Relaxed structures from a DFT study of Si(nPr)(OMe)3 adsorbed on TiN(111), with a full layer of O in the places of the next N

They can include metastable forms and reference structures, such as a clean host or a free molecule. Learned potentials proposed many of the starting structures, and made any amorphous part.

A slab (C6H16N57O41SiTi76), relaxed in r2SCAN+rVV10 with the first 76 atoms held:
197
Lattice="13.0203 0 0 -6.5102 11.2759 0 0 0 33" pbc="T T F"
O 1.713 0.198 5
O 6.853 0.791 5
O 11.992 1.385 5
O 4.112 1.978 5
O 9.251 2.572 5
O 1.371 3.165 5
O 6.51 3.759 5
O -1.371 4.352 5
O 3.769 4.946 5
O 8.909 5.539 5
O 1.028 6.133 5
O 6.168 6.726 5
O -1.713 7.319 5
O 3.426 7.913 5
O -4.454 8.506 5
O 0.685 9.1 5
O 5.825 9.693 5
O -2.056 10.287 5
O 3.084 10.88 5
Ti 3.426 0.396 5.95
Ti 8.566 0.989 5.95
Ti 0.685 1.583 5.95
Ti 5.825 2.176 5.95
Ti 10.964 2.769 5.95
Ti 3.084 3.363 5.95
Ti 8.223 3.957 5.95
Ti 0.343 4.55 5.95
Ti 5.482 5.143 5.95
Ti -2.398 5.737 5.95
Ti 2.741 6.33 5.95
Ti 7.881 6.924 5.95
Ti 0 7.517 5.95
Ti 5.14 8.111 5.95
Ti -2.741 8.704 5.95
Ti 2.398 9.298 5.95
Ti -5.482 9.891 5.95
Ti -0.343 10.485 5.95
Ti 4.797 11.078 5.95
N 0 0 7.17
N 5.14 0.594 7.17
N 10.279 1.187 7.17
N 2.398 1.78 7.17
N 7.538 2.374 7.17
N -0.343 2.967 7.17
N 4.797 3.561 7.17
N 9.937 4.154 7.17
N 2.056 4.748 7.17
N 7.195 5.341 7.17
N -0.685 5.935 7.17
N 4.454 6.528 7.17
N -3.426 7.122 7.17
N 1.713 7.715 7.17
N 6.853 8.309 7.17
N -1.028 8.902 7.17
N 4.112 9.495 7.17
N -3.769 10.089 7.17
N 1.371 10.682 7.17
Ti 1.713 0.198 8.389
Ti 6.853 0.791 8.389
Ti 11.992 1.385 8.389
Ti 4.112 1.978 8.389
Ti 9.251 2.572 8.389
Ti 1.371 3.165 8.389
Ti 6.51 3.759 8.389
Ti -1.371 4.352 8.389
Ti 3.769 4.946 8.389
Ti 8.909 5.539 8.389
Ti 1.028 6.133 8.389
Ti 6.168 6.726 8.389
Ti -1.713 7.319 8.389
Ti 3.426 7.913 8.389
Ti -4.454 8.506 8.389
Ti 0.685 9.1 8.389
Ti 5.825 9.693 8.389
Ti -2.056 10.287 8.389
Ti 3.084 10.88 8.389
N 3.417 0.398 9.61
N 8.548 0.986 9.597
N 0.685 1.582 9.607
N 5.823 2.177 9.607
N 10.972 2.769 9.61
N 3.08 3.355 9.612
N 8.227 3.955 9.611
N 0.344 4.54 9.608
N 5.478 5.139 9.612
N -2.398 5.734 9.607
N 2.749 6.348 9.597
N 7.879 6.928 9.613
N -0.001 7.51 9.611
N 5.141 8.111 9.607
N -2.729 8.689 9.598
N 2.407 9.299 9.612
N -5.486 9.897 9.612
N -0.348 10.49 9.613
N 4.806 11.084 9.609
Ti 5.108 0.604 10.824
Ti 10.237 1.184 10.78
Ti 7.529 2.372 10.819
Ti 4.781 3.547 10.834
Ti 9.95 4.149 10.83
Ti 2.074 4.786 10.779
Ti 7.195 5.34 10.798
Ti -0.678 5.905 10.817
Ti 4.46 6.537 10.818
Ti -3.419 7.112 10.817
Ti 1.709 7.722 10.818
Ti 6.849 8.325 10.834
Ti -1.018 8.901 10.815
Ti 4.138 9.516 10.824
Ti -3.743 10.05 10.778
Ti 1.367 10.675 10.816
Ti 0.017 0.04 10.873
Ti 2.356 1.773 10.871
Ti -0.315 2.932 10.873
N 1.75 0.145 12.004
N 11.937 1.378 12.005
N 1.394 3.216 12.005
N 6.843 0.79 12.061
N 4.114 1.974 12.056
N 9.248 2.561 12.052
N 6.507 3.758 12.062
N -1.371 4.354 12.052
N 3.762 4.952 12.054
N 8.907 5.536 12.061
N 1.038 6.133 12.052
N 6.169 6.725 12.063
N -1.709 7.312 12.059
N 3.433 7.919 12.062
N -4.442 8.508 12.056
N 0.686 9.1 12.065
N 5.827 9.69 12.056
N -2.061 10.275 12.056
N 3.078 10.888 12.054
Ti 3.387 0.397 13.217
Ti 10.986 2.737 13.204
Ti 3.039 3.344 13.204
Ti 0.366 4.523 13.205
Ti -5.472 9.929 13.218
Ti 4.827 11.114 13.204
Ti 8.608 0.995 13.325
Ti 5.796 2.168 13.339
Ti 8.233 3.956 13.295
Ti 5.482 5.132 13.297
Ti -2.375 5.71 13.325
Ti 2.735 6.291 13.325
Ti 7.875 6.922 13.298
Ti -0.003 7.51 13.297
Ti 5.152 8.138 13.335
Ti -2.767 8.732 13.339
Ti 2.412 9.291 13.3
Ti -0.336 10.49 13.299
O 5.135 0.589 14.229
O 10.288 1.19 14.249
O 7.532 2.365 14.23
O 4.791 3.557 14.233
O 9.939 4.152 14.227
O 2.05 4.74 14.248
O 7.195 5.338 14.234
O -0.683 5.931 14.23
O 4.452 6.532 14.232
O -3.417 7.117 14.23
O 1.718 7.71 14.231
O 6.857 8.308 14.227
O -1.034 8.897 14.23
O 4.115 9.501 14.235
O -3.773 10.092 14.248
O 1.375 10.687 14.233
O 0.019 0.016 14.354
O 2.375 1.765 14.353
O -0.332 2.952 14.352
Ti 0.67 1.601 14.983
H 3.392 2.983 16.365
H 5.057 10.679 16.368
H -1.942 3.673 16.553
H -0.538 4.705 16.552
H 10.535 0.807 16.712
H 2.356 4.381 16.716
H -2.608 6.049 16.697
O -0.439 1.145 16.784
O 1.431 2.524 16.785
C 11.441 0.279 17
C 2.595 3.359 17
C -1.359 4.352 17.183
C -2.228 5.535 17.581
Si 0.247 2.171 17.902
H 2.883 3.295 18.051
H 4.905 11.265 18.052
H 9.935 5.21 18.176
H -1.659 6.257 18.173
H 2.526 0.422 18.383
C -0.798 3.59 18.398
H -5.397 10.65 18.64
C 1.679 0.217 19.041
H -1.612 3.224 19.036
H -0.207 4.259 19.035
O 0.837 1.372 19.173
H -4.463 11.241 20.033

A slab (C6H16N57O41SiTi76), relaxed in r2SCAN+rVV10 with the first 76 atoms held:
197
Lattice="13.0203 0 0 -6.5102 11.2759 0 0 0 33" pbc="T T F"
O 1.713 0.198 5
O 6.853 0.791 5
O 11.992 1.385 5
O 4.112 1.978 5
O 9.251 2.572 5
O 1.371 3.165 5
O 6.51 3.759 5
O -1.371 4.352 5
O 3.769 4.946 5
O 8.909 5.539 5
O 1.028 6.133 5
O 6.168 6.726 5
O -1.713 7.319 5
O 3.426 7.913 5
O -4.454 8.506 5
O 0.685 9.1 5
O 5.825 9.693 5
O -2.056 10.287 5
O 3.084 10.88 5
Ti 3.426 0.396 5.95
Ti 8.566 0.989 5.95
Ti 0.685 1.583 5.95
Ti 5.825 2.176 5.95
Ti 10.964 2.769 5.95
Ti 3.084 3.363 5.95
Ti 8.223 3.957 5.95
Ti 0.343 4.55 5.95
Ti 5.482 5.143 5.95
Ti -2.398 5.737 5.95
Ti 2.741 6.33 5.95
Ti 7.881 6.924 5.95
Ti 0 7.517 5.95
Ti 5.14 8.111 5.95
Ti -2.741 8.704 5.95
Ti 2.398 9.298 5.95
Ti -5.482 9.891 5.95
Ti -0.343 10.485 5.95
Ti 4.797 11.078 5.95
N 0 0 7.17
N 5.14 0.594 7.17
N 10.279 1.187 7.17
N 2.398 1.78 7.17
N 7.538 2.374 7.17
N -0.343 2.967 7.17
N 4.797 3.561 7.17
N 9.937 4.154 7.17
N 2.056 4.748 7.17
N 7.195 5.341 7.17
N -0.685 5.935 7.17
N 4.454 6.528 7.17
N -3.426 7.122 7.17
N 1.713 7.715 7.17
N 6.853 8.309 7.17
N -1.028 8.902 7.17
N 4.112 9.495 7.17
N -3.769 10.089 7.17
N 1.371 10.682 7.17
Ti 1.713 0.198 8.389
Ti 6.853 0.791 8.389
Ti 11.992 1.385 8.389
Ti 4.112 1.978 8.389
Ti 9.251 2.572 8.389
Ti 1.371 3.165 8.389
Ti 6.51 3.759 8.389
Ti -1.371 4.352 8.389
Ti 3.769 4.946 8.389
Ti 8.909 5.539 8.389
Ti 1.028 6.133 8.389
Ti 6.168 6.726 8.389
Ti -1.713 7.319 8.389
Ti 3.426 7.913 8.389
Ti -4.454 8.506 8.389
Ti 0.685 9.1 8.389
Ti 5.825 9.693 8.389
Ti -2.056 10.287 8.389
Ti 3.084 10.88 8.389
N 3.434 0.395 9.611
N 8.562 0.981 9.611
N 0.691 1.581 9.612
N 5.826 2.166 9.609
N 10.961 2.765 9.611
N 3.085 3.36 9.608
N 8.231 3.974 9.598
N 0.341 4.555 9.613
N 5.481 5.136 9.612
N -2.396 5.738 9.607
N 2.753 6.315 9.597
N 7.889 6.926 9.613
N -0.005 7.524 9.612
N 5.135 8.116 9.612
N -2.733 8.71 9.61
N 2.389 9.301 9.609
N -5.5 9.887 9.598
N -0.343 10.484 9.607
N 4.796 11.078 9.606
Ti 10.266 1.174 10.83
Ti 2.413 1.775 10.833
Ti 7.556 2.412 10.778
Ti -0.342 2.966 10.797
Ti 4.805 3.53 10.822
Ti 9.943 4.163 10.818
Ti 2.063 4.738 10.818
Ti 7.192 5.349 10.815
Ti -0.688 5.953 10.835
Ti 4.464 6.528 10.816
Ti -3.4 7.141 10.825
Ti 1.739 7.677 10.778
Ti 6.848 8.302 10.817
Ti 4.081 9.505 10.819
Ti -3.812 10.085 10.781
Ti 6.5 11.273 10.816
Ti 5.166 0.558 10.873
Ti -1.013 8.943 10.874
Ti 1.328 10.675 10.872
N 6.876 0.841 12.007
N 9.246 2.579 12.05
N 0.72 9.052 12.005
N -2.115 10.279 12.008
N 1.71 0.185 12.057
N 11.992 1.386 12.059
N 4.111 1.978 12.056
N 1.371 3.162 12.062
N 6.52 3.757 12.054
N -1.368 4.353 12.062
N 3.773 4.936 12.06
N 8.914 5.545 12.062
N 1.039 6.135 12.053
N 6.169 6.724 12.065
N -1.714 7.317 12.057
N 3.424 7.902 12.051
N -4.46 8.514 12.057
N 5.817 9.691 12.059
N 3.088 10.877 12.05
Ti 3.461 0.362 13.217
Ti 8.531 0.982 13.201
Ti 5.846 2.134 13.208
Ti 0.009 7.559 13.209
Ti -2.712 8.738 13.218
Ti 2.369 9.291 13.204
Ti 0.696 1.583 13.298
Ti 10.966 2.76 13.295
Ti 3.108 3.337 13.334
Ti 8.215 3.919 13.32
Ti 0.339 4.549 13.293
Ti 5.478 5.136 13.298
Ti -2.383 5.764 13.339
Ti 2.716 6.354 13.326
Ti 7.892 6.916 13.303
Ti 5.143 8.116 13.297
Ti -5.437 9.899 13.338
Ti 4.769 11.068 13.325
O 10.277 1.184 14.222
O 2.399 1.777 14.226
O 7.543 2.363 14.245
O -0.344 2.964 14.235
O 4.803 3.554 14.233
O 9.937 4.157 14.231
O 2.065 4.746 14.231
O 7.199 5.333 14.232
O -0.68 5.938 14.233
O 4.448 6.525 14.23
O -3.426 7.122 14.229
O 1.714 7.721 14.243
O 6.853 8.312 14.23
O 4.106 9.495 14.233
O -3.762 10.089 14.249
O 6.501 11.268 14.229
O 5.141 0.573 14.358
O -1.023 8.923 14.362
O 1.363 10.677 14.36
Ti -0.318 10.491 14.976
H -0.271 7.458 16.395
H 9.201 1.412 16.509
H 5.256 2.089 16.465
H 11.53 0.482 16.589
H 6.989 2.465 16.568
O 6.478 0.458 16.729
H 1.451 7.772 16.692
O 0.183 9.423 16.788
H 3.002 10.238 16.803
C 6.188 1.855 16.976
C 0.437 8.014 17.004
H 11.456 2.141 17.17
C 9.618 1.024 17.442
C 11.135 1.119 17.382
C 2.635 10.845 17.641
Si 0.811 10.676 17.702
H 6.085 2.005 18.051
H 0.283 7.793 18.061
H 11.587 0.804 18.326
H 9.235 1.656 18.252
H 3.072 10.423 18.552
H -1.764 11.16 18.848
O 0.241 10.678 19.212
H -1.466 9.518 19.46
C -1.151 10.561 19.526
H -1.291 10.915 20.545

A slab (C6H16N57O41SiTi76), relaxed in r2SCAN+rVV10 with the first 76 atoms held:
197
Lattice="13.0203 0 0 -6.5102 11.2759 0 0 0 33" pbc="T T F"
O 1.713 0.198 5
O 6.853 0.791 5
O 11.992 1.385 5
O 4.112 1.978 5
O 9.251 2.572 5
O 1.371 3.165 5
O 6.51 3.759 5
O -1.371 4.352 5
O 3.769 4.946 5
O 8.909 5.539 5
O 1.028 6.133 5
O 6.168 6.726 5
O -1.713 7.319 5
O 3.426 7.913 5
O -4.454 8.506 5
O 0.685 9.1 5
O 5.825 9.693 5
O -2.056 10.287 5
O 3.084 10.88 5
Ti 3.426 0.396 5.95
Ti 8.566 0.989 5.95
Ti 0.685 1.583 5.95
Ti 5.825 2.176 5.95
Ti 10.964 2.769 5.95
Ti 3.084 3.363 5.95
Ti 8.223 3.957 5.95
Ti 0.343 4.55 5.95
Ti 5.482 5.143 5.95
Ti -2.398 5.737 5.95
Ti 2.741 6.33 5.95
Ti 7.881 6.924 5.95
Ti 0 7.517 5.95
Ti 5.14 8.111 5.95
Ti -2.741 8.704 5.95
Ti 2.398 9.298 5.95
Ti -5.482 9.891 5.95
Ti -0.343 10.485 5.95
Ti 4.797 11.078 5.95
N 0 0 7.17
N 5.14 0.594 7.17
N 10.279 1.187 7.17
N 2.398 1.78 7.17
N 7.538 2.374 7.17
N -0.343 2.967 7.17
N 4.797 3.561 7.17
N 9.937 4.154 7.17
N 2.056 4.748 7.17
N 7.195 5.341 7.17
N -0.685 5.935 7.17
N 4.454 6.528 7.17
N -3.426 7.122 7.17
N 1.713 7.715 7.17
N 6.853 8.309 7.17
N -1.028 8.902 7.17
N 4.112 9.495 7.17
N -3.769 10.089 7.17
N 1.371 10.682 7.17
Ti 1.713 0.198 8.389
Ti 6.853 0.791 8.389
Ti 11.992 1.385 8.389
Ti 4.112 1.978 8.389
Ti 9.251 2.572 8.389
Ti 1.371 3.165 8.389
Ti 6.51 3.759 8.389
Ti -1.371 4.352 8.389
Ti 3.769 4.946 8.389
Ti 8.909 5.539 8.389
Ti 1.028 6.133 8.389
Ti 6.168 6.726 8.389
Ti -1.713 7.319 8.389
Ti 3.426 7.913 8.389
Ti -4.454 8.506 8.389
Ti 0.685 9.1 8.389
Ti 5.825 9.693 8.389
Ti -2.056 10.287 8.389
Ti 3.084 10.88 8.389
N 3.418 0.399 9.611
N 8.546 0.985 9.597
N 0.687 1.582 9.606
N 5.823 2.177 9.607
N 10.972 2.77 9.609
N 3.081 3.355 9.613
N 8.228 3.955 9.612
N 0.344 4.54 9.608
N 5.479 5.139 9.612
N -2.398 5.734 9.608
N 2.749 6.348 9.598
N 7.88 6.928 9.612
N -0.001 7.511 9.612
N 5.141 8.111 9.607
N -2.728 8.689 9.598
N 2.406 9.299 9.612
N -5.486 9.897 9.611
N -0.348 10.49 9.613
N 4.805 11.084 9.608
Ti 5.109 0.604 10.825
Ti 10.235 1.184 10.776
Ti 7.528 2.372 10.816
Ti 4.784 3.547 10.835
Ti 9.951 4.149 10.832
Ti 2.075 4.786 10.78
Ti 7.196 5.341 10.797
Ti -0.677 5.905 10.819
Ti 4.46 6.536 10.819
Ti -3.418 7.112 10.82
Ti 1.71 7.722 10.817
Ti 6.85 8.325 10.833
Ti -1.019 8.902 10.818
Ti 4.138 9.515 10.823
Ti -3.742 10.052 10.779
Ti 1.368 10.673 10.814
Ti 0.016 0.041 10.871
Ti 2.355 1.774 10.876
Ti -0.314 2.932 10.869
N 1.75 0.151 12.006
N 11.931 1.377 11.999
N 1.397 3.214 12.008
N 6.843 0.79 12.06
N 4.116 1.976 12.059
N 9.248 2.561 12.052
N 6.509 3.758 12.063
N -1.372 4.353 12.053
N 3.763 4.952 12.055
N 8.909 5.536 12.062
N 1.039 6.131 12.054
N 6.17 6.727 12.063
N -1.709 7.31 12.061
N 3.432 7.919 12.062
N -4.443 8.509 12.054
N 0.687 9.099 12.065
N 5.824 9.691 12.053
N -2.06 10.276 12.056
N 3.077 10.886 12.052
Ti 3.395 0.389 13.214
Ti 10.996 2.734 13.208
Ti 3.048 3.356 13.211
Ti 0.363 4.507 13.202
Ti -5.474 9.933 13.204
Ti 4.822 11.113 13.207
Ti 8.606 0.995 13.319
Ti 5.796 2.168 13.347
Ti 8.234 3.958 13.295
Ti 5.484 5.137 13.299
Ti -2.375 5.711 13.334
Ti 2.733 6.292 13.326
Ti 7.875 6.925 13.294
Ti -0.005 7.507 13.295
Ti 5.153 8.14 13.334
Ti -2.767 8.73 13.331
Ti 2.409 9.289 13.304
Ti -0.337 10.486 13.3
O 5.141 0.59 14.23
O 10.284 1.186 14.241
O 7.533 2.365 14.231
O 4.8 3.56 14.229
O 9.943 4.146 14.229
O 2.052 4.74 14.25
O 7.197 5.34 14.234
O -0.68 5.926 14.234
O 4.454 6.535 14.23
O -3.418 7.118 14.232
O 1.717 7.709 14.234
O 6.857 8.314 14.231
O -1.033 8.898 14.231
O 4.115 9.503 14.233
O 1.374 10.687 14.233
O 0.005 0.036 14.333
O -0.332 2.934 14.335
O -3.776 10.092 14.252
O 2.391 1.776 14.383
Ti 0.712 1.586 14.989
H 1.036 4.749 16.366
H -4.888 9.845 16.388
H -0.673 4.306 16.579
H 6.368 9.948 16.59
H 11.117 0.452 16.725
H 11.003 2.193 16.656
O 0.909 0.451 16.817
H 8.766 1.181 16.807
O 0.705 2.766 16.808
C 0.338 4.161 16.956
C -5.691 10.288 16.971
C 10.858 1.334 17.32
C 9.387 1.258 17.7
H 3.211 2.23 17.928
Si 0.514 1.588 17.968
H 0.405 4.432 18.011
H -5.579 10.04 18.027
H 9.19 0.386 18.329
H 9.08 2.151 18.25
C 11.798 1.444 18.538
C 3.003 1.827 18.922
H 3.477 0.85 19.019
H 11.538 2.317 19.148
H 11.684 0.577 19.197
O 1.59 1.696 19.157
H 3.404 2.502 19.675

A slab (C6H16N57O41SiTi76), relaxed in r2SCAN+rVV10 with the first 76 atoms held:
197
Lattice="13.0203 0 0 -6.5102 11.2759 0 0 0 33" pbc="T T F"
O 1.713 0.198 5
O 6.853 0.791 5
O 11.992 1.385 5
O 4.112 1.978 5
O 9.251 2.572 5
O 1.371 3.165 5
O 6.51 3.759 5
O -1.371 4.352 5
O 3.769 4.946 5
O 8.909 5.539 5
O 1.028 6.133 5
O 6.168 6.726 5
O -1.713 7.319 5
O 3.426 7.913 5
O -4.454 8.506 5
O 0.685 9.1 5
O 5.825 9.693 5
O -2.056 10.287 5
O 3.084 10.88 5
Ti 3.426 0.396 5.95
Ti 8.566 0.989 5.95
Ti 0.685 1.583 5.95
Ti 5.825 2.176 5.95
Ti 10.964 2.769 5.95
Ti 3.084 3.363 5.95
Ti 8.223 3.957 5.95
Ti 0.343 4.55 5.95
Ti 5.482 5.143 5.95
Ti -2.398 5.737 5.95
Ti 2.741 6.33 5.95
Ti 7.881 6.924 5.95
Ti 0 7.517 5.95
Ti 5.14 8.111 5.95
Ti -2.741 8.704 5.95
Ti 2.398 9.298 5.95
Ti -5.482 9.891 5.95
Ti -0.343 10.485 5.95
Ti 4.797 11.078 5.95
N 0 0 7.17
N 5.14 0.594 7.17
N 10.279 1.187 7.17
N 2.398 1.78 7.17
N 7.538 2.374 7.17
N -0.343 2.967 7.17
N 4.797 3.561 7.17
N 9.937 4.154 7.17
N 2.056 4.748 7.17
N 7.195 5.341 7.17
N -0.685 5.935 7.17
N 4.454 6.528 7.17
N -3.426 7.122 7.17
N 1.713 7.715 7.17
N 6.853 8.309 7.17
N -1.028 8.902 7.17
N 4.112 9.495 7.17
N -3.769 10.089 7.17
N 1.371 10.682 7.17
Ti 1.713 0.198 8.389
Ti 6.853 0.791 8.389
Ti 11.992 1.385 8.389
Ti 4.112 1.978 8.389
Ti 9.251 2.572 8.389
Ti 1.371 3.165 8.389
Ti 6.51 3.759 8.389
Ti -1.371 4.352 8.389
Ti 3.769 4.946 8.389
Ti 8.909 5.539 8.389
Ti 1.028 6.133 8.389
Ti 6.168 6.726 8.389
Ti -1.713 7.319 8.389
Ti 3.426 7.913 8.389
Ti -4.454 8.506 8.389
Ti 0.685 9.1 8.389
Ti 5.825 9.693 8.389
Ti -2.056 10.287 8.389
Ti 3.084 10.88 8.389
N 3.417 0.399 9.609
N 8.548 0.986 9.598
N 0.686 1.582 9.607
N 5.824 2.176 9.606
N 10.972 2.769 9.611
N 3.08 3.355 9.611
N 8.229 3.955 9.612
N 0.344 4.54 9.609
N 5.479 5.139 9.611
N -2.398 5.734 9.608
N 2.749 6.348 9.597
N 7.879 6.928 9.613
N -0.002 7.51 9.612
N 5.142 8.111 9.607
N -2.729 8.688 9.597
N 2.407 9.3 9.613
N -5.487 9.897 9.612
N -0.347 10.49 9.612
N 4.805 11.084 9.609
Ti 5.109 0.604 10.82
Ti 10.236 1.184 10.78
Ti 7.528 2.371 10.817
Ti 4.784 3.548 10.831
Ti 9.952 4.149 10.833
Ti 2.075 4.786 10.778
Ti 7.196 5.34 10.798
Ti -0.677 5.904 10.821
Ti 4.461 6.536 10.819
Ti -3.419 7.112 10.819
Ti 1.71 7.722 10.815
Ti 6.85 8.326 10.834
Ti -1.019 8.902 10.816
Ti 4.138 9.515 10.823
Ti -3.743 10.051 10.778
Ti 1.366 10.675 10.816
Ti 0.015 0.041 10.872
Ti 2.356 1.773 10.872
Ti -0.315 2.931 10.872
N 1.748 0.15 12.004
N 11.933 1.377 12.006
N 1.395 3.215 12.006
N 6.845 0.789 12.059
N 4.116 1.976 12.052
N 9.249 2.559 12.056
N 6.51 3.76 12.061
N -1.371 4.352 12.056
N 3.764 4.953 12.052
N 8.909 5.536 12.063
N 1.039 6.131 12.054
N 6.17 6.727 12.063
N -1.709 7.31 12.061
N 3.431 7.919 12.061
N -4.443 8.509 12.053
N 0.687 9.098 12.064
N 5.824 9.691 12.056
N -2.059 10.276 12.052
N 3.078 10.888 12.056
Ti 3.396 0.389 13.204
Ti 11 2.736 13.218
Ti 3.05 3.357 13.202
Ti 0.365 4.507 13.206
Ti -5.472 9.933 13.206
Ti 4.825 11.112 13.215
Ti 8.612 0.997 13.337
Ti 5.798 2.168 13.331
Ti 8.235 3.958 13.297
Ti 5.485 5.134 13.296
Ti -2.374 5.711 13.336
Ti 2.733 6.292 13.324
Ti 7.877 6.923 13.293
Ti -0.005 7.51 13.297
Ti 5.154 8.137 13.337
Ti -2.767 8.729 13.328
Ti 2.41 9.29 13.302
Ti -0.338 10.49 13.296
O 5.135 0.592 14.232
O 10.287 1.186 14.249
O 7.531 2.365 14.229
O 4.795 3.557 14.231
O 9.939 4.15 14.226
O 2.058 4.737 14.246
O 7.195 5.339 14.234
O -0.678 5.927 14.235
O 4.453 6.533 14.23
O -3.417 7.12 14.231
O 1.718 7.708 14.232
O 6.857 8.313 14.232
O -1.034 8.899 14.23
O 4.113 9.497 14.229
O -3.77 10.096 14.248
O 1.372 10.687 14.23
O 0.004 0.025 14.353
O 2.387 1.776 14.358
O -0.334 2.943 14.355
Ti 0.713 1.584 14.982
H -0.041 4.543 16.358
H 7.009 9.828 16.363
H 4.139 1.029 16.64
H 3.947 2.795 16.611
H 1.69 4.696 16.728
H -4.273 9.96 16.703
O 1.161 0.457 16.772
O 0.916 2.77 16.778
C 0.765 4.193 16.998
C -5.263 10.305 16.991
C 4.097 1.928 17.257
H 5.029 2.038 17.805
Si 1.483 1.657 17.881
H 0.516 4.363 18.047
H -5.465 10.096 18.043
O 3.036 1.829 18.234
H 11.819 0.496 18.449
H 11.64 2.231 18.461
C 11.974 1.385 19.069
C 0.449 1.537 19.392
H 0.8 0.694 19.998
H 0.619 2.425 20.013
H 10.063 1.177 20.072
C 11.118 1.288 20.323
H 11.412 0.429 20.931
H 11.226 2.183 20.939

A slab (C6H16N57O41SiTi76), relaxed in r2SCAN+rVV10 with the first 76 atoms held:
197
Lattice="13.0203 0 0 -6.5102 11.2759 0 0 0 33" pbc="T T F"
O 1.713 0.198 5
O 6.853 0.791 5
O 11.992 1.385 5
O 4.112 1.978 5
O 9.251 2.572 5
O 1.371 3.165 5
O 6.51 3.759 5
O -1.371 4.352 5
O 3.769 4.946 5
O 8.909 5.539 5
O 1.028 6.133 5
O 6.168 6.726 5
O -1.713 7.319 5
O 3.426 7.913 5
O -4.454 8.506 5
O 0.685 9.1 5
O 5.825 9.693 5
O -2.056 10.287 5
O 3.084 10.88 5
Ti 3.426 0.396 5.95
Ti 8.566 0.989 5.95
Ti 0.685 1.583 5.95
Ti 5.825 2.176 5.95
Ti 10.964 2.769 5.95
Ti 3.084 3.363 5.95
Ti 8.223 3.957 5.95
Ti 0.343 4.55 5.95
Ti 5.482 5.143 5.95
Ti -2.398 5.737 5.95
Ti 2.741 6.33 5.95
Ti 7.881 6.924 5.95
Ti 0 7.517 5.95
Ti 5.14 8.111 5.95
Ti -2.741 8.704 5.95
Ti 2.398 9.298 5.95
Ti -5.482 9.891 5.95
Ti -0.343 10.485 5.95
Ti 4.797 11.078 5.95
N 0 0 7.17
N 5.14 0.594 7.17
N 10.279 1.187 7.17
N 2.398 1.78 7.17
N 7.538 2.374 7.17
N -0.343 2.967 7.17
N 4.797 3.561 7.17
N 9.937 4.154 7.17
N 2.056 4.748 7.17
N 7.195 5.341 7.17
N -0.685 5.935 7.17
N 4.454 6.528 7.17
N -3.426 7.122 7.17
N 1.713 7.715 7.17
N 6.853 8.309 7.17
N -1.028 8.902 7.17
N 4.112 9.495 7.17
N -3.769 10.089 7.17
N 1.371 10.682 7.17
Ti 1.713 0.198 8.389
Ti 6.853 0.791 8.389
Ti 11.992 1.385 8.389
Ti 4.112 1.978 8.389
Ti 9.251 2.572 8.389
Ti 1.371 3.165 8.389
Ti 6.51 3.759 8.389
Ti -1.371 4.352 8.389
Ti 3.769 4.946 8.389
Ti 8.909 5.539 8.389
Ti 1.028 6.133 8.389
Ti 6.168 6.726 8.389
Ti -1.713 7.319 8.389
Ti 3.426 7.913 8.389
Ti -4.454 8.506 8.389
Ti 0.685 9.1 8.389
Ti 5.825 9.693 8.389
Ti -2.056 10.287 8.389
Ti 3.084 10.88 8.389
N 3.426 0.395 9.605
N 8.564 0.99 9.605
N 0.686 1.587 9.604
N 5.825 2.175 9.606
N 10.964 2.768 9.607
N 3.083 3.359 9.604
N 8.228 3.953 9.604
N 0.343 4.548 9.607
N 5.483 5.146 9.61
N -2.398 5.738 9.608
N 2.742 6.332 9.607
N 7.878 6.923 9.609
N -0.004 7.515 9.603
N 5.141 8.11 9.607
N -2.738 8.704 9.607
N 2.4 9.296 9.609
N -5.484 9.889 9.61
N -0.342 10.483 9.606
N 4.798 11.075 9.608
Ti 0.003 0.01 10.802
Ti 5.14 0.589 10.807
Ti 10.277 1.18 10.81
Ti 2.397 1.773 10.816
Ti 7.534 2.375 10.816
Ti -0.349 2.965 10.819
Ti 4.793 3.562 10.811
Ti 9.94 4.156 10.814
Ti 2.064 4.746 10.811
Ti 7.206 5.329 10.803
Ti -0.681 5.931 10.818
Ti 4.453 6.534 10.816
Ti -3.433 7.125 10.812
Ti 1.702 7.713 10.805
Ti 6.848 8.304 10.821
Ti -1.022 8.9 10.818
Ti 4.117 9.488 10.82
Ti -3.768 10.086 10.812
Ti 1.373 10.684 10.813
N 6.516 3.754 12.049
N 3.766 4.937 12.047
N 1.713 0.199 12.053
N 6.854 0.787 12.054
N 11.996 1.383 12.054
N 4.113 1.976 12.053
N 9.252 2.568 12.055
N 1.372 3.164 12.055
N -1.369 4.349 12.057
N 8.906 5.537 12.058
N 1.025 6.133 12.054
N 6.163 6.736 12.065
N -1.713 7.317 12.055
N 3.442 7.912 12.064
N -4.45 8.5 12.054
N 0.684 9.094 12.054
N 5.82 9.68 12.063
N -2.057 10.287 12.054
N 3.081 10.884 12.051
Ti 3.435 0.39 13.299
Ti 8.574 0.98 13.31
Ti 0.69 1.574 13.307
Ti 5.827 2.169 13.29
Ti 10.972 2.769 13.293
Ti 3.086 3.365 13.307
Ti 8.227 3.952 13.309
Ti 0.343 4.544 13.295
Ti 5.487 5.125 13.25
Ti -2.389 5.726 13.287
Ti 2.73 6.322 13.262
Ti 7.899 6.906 13.31
Ti 0.007 7.514 13.315
Ti -2.74 8.701 13.295
Ti 2.383 9.293 13.262
Ti -5.47 9.903 13.262
Ti -0.34 10.483 13.292
Ti 4.808 11.091 13.273
Ti 5.138 8.107 13.454
O 5.14 0.592 14.227
O 10.276 1.183 14.225
O 2.401 1.778 14.224
O 7.538 2.37 14.223
O -0.34 2.962 14.227
O 4.796 3.554 14.217
O 9.933 4.149 14.224
O 2.058 4.741 14.225
O 7.193 5.332 14.213
O -0.682 5.935 14.228
O 4.454 6.516 14.217
O -3.421 7.122 14.224
O 1.713 7.711 14.224
O 6.858 8.308 14.214
O -1.028 8.897 14.225
O 4.108 9.5 14.215
O -3.764 10.086 14.223
O 1.372 10.683 14.226
O -6.51 11.273 14.222
H 5.784 4.832 16.345
H 3.837 3.085 16.535
H 3.422 5.585 16.513
H 3.002 8.132 16.607
O 5.073 8.101 16.627
H -5.217 9.143 16.598
H -3.762 8.123 16.654
H 3.805 9.7 16.824
O 7.507 7.105 16.922
C -4.744 8.292 17.096
C 3.839 8.643 17.09
C 5.409 5.254 17.282
H 2.361 3.531 17.398
C 3.45 3.625 17.401
C 3.886 5.085 17.369
Si 5.969 7.011 17.459
H 5.893 4.667 18.074
H -4.623 8.528 18.157
H 3.747 8.546 18.174
H 3.829 3.125 18.296
H 3.503 5.596 18.26
O 5.855 7.505 19.022
H 7.485 6.473 19.823
C 6.471 6.796 20.084
H 5.885 5.914 20.36
H 6.53 7.459 20.948
